Relaxed structures: R-3 BaSnF6(11-20) on R-3c Al2O3(0001)

2 cells of BaSnF6(11-20) on 3 of Al2O3(0001), with [1-10-1] along [1-210]; the film is strained by −2.7% and −2.7% in the plane and +1.7% along its normal. The learned potential PET-MAD placed the film on the substrate, for up to three pairs of terminations. DFT then relaxed up to 6 Å on each side of the interface, with the rest of the substrate held and the rest of the film rigid, and the same atoms of each slab alone.

The interface (48 Al, 10 Ba, 60 F, 72 O and 10 Sn atoms), relaxed in r2SCAN+rVV10:
200
Lattice="4.7491 0 0 -2.3745 12.3384 0 0 0 50.4" pbc="T T F"
Al 0.001 2.742 7.447
Al 2.375 6.855 7.447
Al 0.001 10.968 7.447
O 3.249 0.062 7.639
O 0.804 1.268 7.639
O 3.071 2.781 7.639
O 0.875 4.175 7.639
O 3.178 5.381 7.639
O 0.697 6.894 7.639
O -1.5 8.288 7.639
O 0.804 9.494 7.639
O -1.678 11.007 7.639
Al 2.375 1.37 8.522
Al 0 5.483 8.522
Al 2.375 9.595 8.522
Al 0 0 8.785
Al 2.375 4.112 8.785
Al 0 8.225 8.785
O 1.637 0.089 9.786
O 3.853 1.371 9.787
O 1.634 2.649 9.786
O -0.737 4.202 9.786
O 1.478 5.484 9.787
O -0.74 6.762 9.786
O 1.637 8.314 9.786
O -0.896 9.596 9.787
O 1.634 10.875 9.786
Al 0 2.741 10.661
Al 2.375 6.854 10.661
Al 0 10.967 10.661
Al 2.374 1.371 11.118
Al 0 5.484 11.118
Al 2.374 9.597 11.118
O 0.727 1.482 11.963
O 3.295 2.742 11.963
O 0.727 4.001 11.963
O 3.102 5.595 11.963
O 0.92 6.855 11.963
O 3.102 8.114 11.963
O 0.727 9.708 11.963
O -1.454 10.967 11.963
O 0.727 12.227 11.963
Al 0 0 12.801
Al 2.375 4.113 12.801
Al 0 8.226 12.801
Al 0 2.742 13.284
Al 2.374 6.855 13.284
Al 0 10.967 13.284
O 1.454 0 14.122
O 4.022 1.26 14.122
O 1.647 2.853 14.122
O 3.829 4.113 14.122
O 1.647 5.372 14.122
O -0.727 6.966 14.122
O 1.454 8.226 14.122
O -0.727 9.485 14.122
O 1.647 11.079 14.122
Al 2.374 1.371 14.96
Al 0 5.484 14.96
Al 2.374 9.597 14.96
Al 0 0 15.443
Al 2.375 4.113 15.443
Al 0 8.226 15.443
O 3.102 0.111 16.281
O 0.92 1.371 16.281
O 3.102 2.631 16.281
O 0.727 4.224 16.281
O 3.295 5.484 16.281
O 0.727 6.743 16.281
O 3.102 8.337 16.281
O 0.92 9.597 16.281
O -1.647 10.856 16.281
Al 0 2.742 17.119
Al 2.374 6.855 17.119
Al 0 10.967 17.119
Al 2.374 1.371 17.601
Al 0 5.484 17.601
Al 2.374 9.597 17.601
O 4.022 1.482 18.439
O 1.454 2.742 18.439
O -0.727 4.001 18.439
O 1.647 5.595 18.439
O -0.92 6.855 18.439
O 1.647 8.114 18.439
O -0.727 9.708 18.439
O 1.454 10.967 18.439
O -0.727 12.227 18.439
Al 2.39 4.152 19.321
Al -0.004 8.23 19.305
Al 2.362 12.292 19.304
Al 0.005 2.732 19.597
Al 2.365 6.881 19.79
Al 0.005 10.962 19.788
O 3.299 0.034 20.601
O 3.093 5.363 20.616
O 0.707 6.937 20.624
O -1.48 8.249 20.622
O 0.741 9.49 20.612
O -1.642 11.105 20.61
O 0.737 1.404 20.7
O 3.234 2.821 20.676
O 0.864 4.026 20.677
Al 2.42 1.328 21.711
Al -0.017 5.561 21.713
Al 2.359 9.588 21.666
Al -0.025 8.25 21.918
Al 0.065 2.749 22.034
Al 2.403 4.161 21.982
Al -2.358 12.291 21.952
O 3.953 1.379 22.746
O 1.614 0.069 22.76
O 1.665 2.713 22.772
O -0.738 4.153 22.758
O 1.51 5.465 22.766
O -0.764 6.842 22.804
O 1.546 8.325 22.795
O -0.876 9.568 22.787
O 1.648 10.914 22.757
Al 2.329 6.883 23.29
Al 0.015 10.957 23.267
F 0.018 0.143 25.137
Ba -0.433 2.702 25.126
F 2.024 6.819 25.068
F 0.145 11.039 25.061
F -0.522 5.356 25.553
F 1.953 4.006 25.887
F 2.191 1.265 26.246
F -1.773 10.037 26.267
Sn -1.113 11.899 26.499
Sn 2.68 5.64 26.697
Ba 0.784 8.762 26.778
F 3.274 7.472 27.157
F 1.034 6.196 27.593
F -0.008 0.14 27.823
F 0.113 11.123 27.823
F 3.516 4.794 28.205
F 1.15 3.532 28.842
F 2.336 9.67 28.843
F 3.59 2.079 29.289
F 0.046 8.318 29.286
F 1.393 0.795 29.932
F 2.545 7.01 29.869
Sn 2.034 2.617 30.328
Ba 0.249 5.645 30.366
Sn -1.534 8.788 30.379
Ba 1.454 11.932 30.363
F 2.7 4.416 30.804
F -0.862 10.585 30.804
F 0.462 3.115 31.436
F 1.649 9.284 31.436
F 2.943 1.744 31.875
F -0.619 7.913 31.875
F 0.534 0.404 32.549
F 1.721 6.573 32.549
F -0.549 5.198 32.992
F 0.638 11.367 32.992
F 1.961 3.898 33.624
F -1.6 10.068 33.624
Ba -0.34 2.614 34.075
Sn 2.628 5.7 34.074
Ba 0.847 8.784 34.075
Sn -0.934 11.869 34.074
F 2.107 1.331 34.526
F 3.294 7.5 34.526
F 4.618 0.03 35.157
F 1.056 6.199 35.157
F 3.537 4.828 35.596
F -0.025 10.997 35.596
F 1.128 3.489 36.271
F 2.315 9.658 36.271
F 3.606 2.113 36.713
F 0.044 8.283 36.713
F 1.368 0.814 37.345
F 2.555 6.983 37.345
Sn 2.032 2.613 37.779
Sn -1.53 8.782 37.779
Ba 0.258 5.699 37.861
Ba 1.445 11.868 37.861
F 2.695 4.397 38.269
F -0.867 10.566 38.269
F 0.451 3.094 38.855
F 1.638 9.263 38.855
F 2.92 1.744 39.313
F -0.642 7.913 39.313
F 0.592 0.377 40.085
F 1.779 6.546 40.085
F -0.581 5.212 40.494
F 0.606 11.382 40.494
F 1.893 3.914 41.131
F -1.668 10.084 41.131
Ba -0.365 2.571 41.431
Ba 0.822 8.74 41.431
Sn 2.644 5.681 41.67
Sn -0.917 11.85 41.67
F 2.143 1.324 42.112
F -1.419 7.493 42.112
F 4.647 0.107 42.68
F 1.086 6.277 42.68
F 3.526 4.612 43.051
F -0.035 10.781 43.051

The strained slab of R-3 BaSnF6(11-20) alone (10 Ba, 60 F and 10 Sn atoms), relaxed in r2SCAN+rVV10:
80
Lattice="4.7491 0 0 -2.3745 12.3384 0 0 0 32" pbc="T T F"
F 0.578 0.567 7.049
F 1.766 6.736 7.049
F -0.545 5.088 7.426
F 0.643 11.257 7.426
F 1.961 3.871 7.995
F -1.601 10.04 7.995
Sn 2.647 5.679 8.435
Sn -0.915 11.848 8.435
Ba -0.281 2.617 8.65
Ba 0.906 8.786 8.65
F 2.205 1.28 8.956
F -1.357 7.449 8.956
F 1.118 6.151 9.599
F 2.306 12.32 9.599
F 3.514 4.815 10.01
F -0.048 10.984 10.01
F 1.175 3.445 10.764
F 2.363 9.614 10.764
F 3.644 2.096 11.216
F 0.082 8.266 11.216
F 1.404 0.794 11.813
F 2.591 6.963 11.813
Ba 0.282 5.662 12.23
Ba 1.469 11.831 12.23
Sn 2.068 2.578 12.297
Sn -1.494 8.748 12.297
F 2.733 4.375 12.73
F -0.829 10.544 12.73
F 0.495 3.074 13.361
F 1.682 9.243 13.361
F 2.976 1.703 13.8
F -0.586 7.872 13.8
F 0.567 0.363 14.475
F 1.754 6.533 14.475
F -0.517 5.157 14.917
F 0.671 11.326 14.917
F 1.994 3.857 15.549
F -1.568 10.027 15.549
Ba -0.308 2.574 16
Sn 2.66 5.659 15.999
Ba 0.88 8.743 16
Sn -0.901 11.828 15.999
F 2.139 1.29 16.451
F -1.423 7.459 16.451
F 1.088 6.159 17.083
F 2.276 12.328 17.083
F 3.569 4.787 17.522
F 0.008 10.957 17.522
F 1.16 3.448 18.196
F 2.348 9.617 18.196
F 3.639 2.073 18.639
F 0.077 8.242 18.639
F 1.4 0.773 19.271
F 2.588 6.942 19.271
Sn 2.064 2.572 19.704
Sn -1.498 8.741 19.704
Ba 0.291 5.658 19.787
Ba 1.478 11.828 19.787
F 2.728 4.356 20.194
F -0.834 10.526 20.194
F 0.484 3.053 20.781
F 1.671 9.223 20.781
F 2.952 1.703 21.239
F -0.61 7.872 21.239
F 0.625 0.336 22.011
F 1.812 6.505 22.011
F -0.549 5.172 22.419
F 0.639 11.341 22.419
F 1.926 3.874 23.056
F -1.636 10.043 23.056
Ba -0.332 2.53 23.357
Ba 0.855 8.7 23.357
Sn 2.677 5.64 23.596
Sn -0.885 11.809 23.596
F 2.176 1.283 24.038
F -1.386 7.452 24.038
F 4.68 0.067 24.605
F 1.118 6.236 24.605
F 3.559 4.571 24.977
F -0.003 10.74 24.977
